Relaxed crystal structures

Ca2Ta2O7 (C2/m), relaxed in r2SCAN:
{"group": "C2/m", "cell": {"a": 6.709, "b": 9.698, "c": 5.514, "beta": 100.68}, "sites": [["Ca", "4g", 0, 0.3122, 0], ["Ta", "4i", 0.255, 0, 0.3906], ["O", "2c", 0, 0, 0.5], ["O", "4i", 0.4345, 0, 0.707], ["O", "8j", 0.2265, 0.1588, 0.2055]]}

Sr2Ta2O7 (C2/m), relaxed in r2SCAN:
{"group": "C2/m", "cell": {"a": 6.824, "b": 10.349, "c": 5.676, "beta": 101.96}, "sites": [["Sr", "4g", 0, 0.3138, 0], ["Ta", "4i", 0.251, 0, 0.3928], ["O", "2c", 0, 0, 0.5], ["O", "4i", 0.4347, 0, 0.6979], ["O", "8j", 0.2231, 0.1492, 0.213]]}

Ca2Nb2O7 (C2/m), relaxed in r2SCAN:
{"group": "C2/m", "cell": {"a": 6.794, "b": 9.642, "c": 5.471, "beta": 101.03}, "sites": [["Ca", "4g", 0, 0.3121, 0], ["Nb", "4i", 0.2532, 0, 0.3938], ["O", "2c", 0, 0, 0.5], ["O", "4i", 0.4321, 0, 0.7092], ["O", "8j", 0.2298, 0.1592, 0.2077]]}

Ca2Nb2O7 (P-31m), relaxed in r2SCAN:
{"group": "P-31m", "cell": {"a": 5.672, "c": 7.639}, "sites": [["Ca", "2c", "1/3", "2/3", 0], ["Nb", "2e", 0, 0, 0.2496], ["O", "1b", 0, 0, 0.5], ["O", "6k", 0.3024, 0, 0.1643]]}

Sr2Nb2O7 (C2/m), relaxed in r2SCAN:
{"group": "C2/m", "cell": {"a": 6.993, "b": 10.256, "c": 5.599, "beta": 102.16}, "sites": [["Sr", "4g", 0, 0.3119, 0], ["Nb", "4i", 0.2474, 0, 0.3981], ["O", "2c", 0, 0, 0.5], ["O", "4i", 0.4282, 0, 0.7006], ["O", "8j", 0.2292, 0.1498, 0.2164]]}

Mg2Ta2O7 (C2/m), relaxed in r2SCAN:
{"group": "C2/m", "cell": {"a": 6.541, "b": 8.766, "c": 5.293, "beta": 101.34}, "sites": [["Mg", "4g", 0, 0.3135, 0], ["Ta", "4i", 0.2557, 0, 0.3887], ["O", "2c", 0, 0, 0.5], ["O", "4i", 0.4394, 0, 0.7263], ["O", "8j", 0.2213, 0.1758, 0.1974]]}
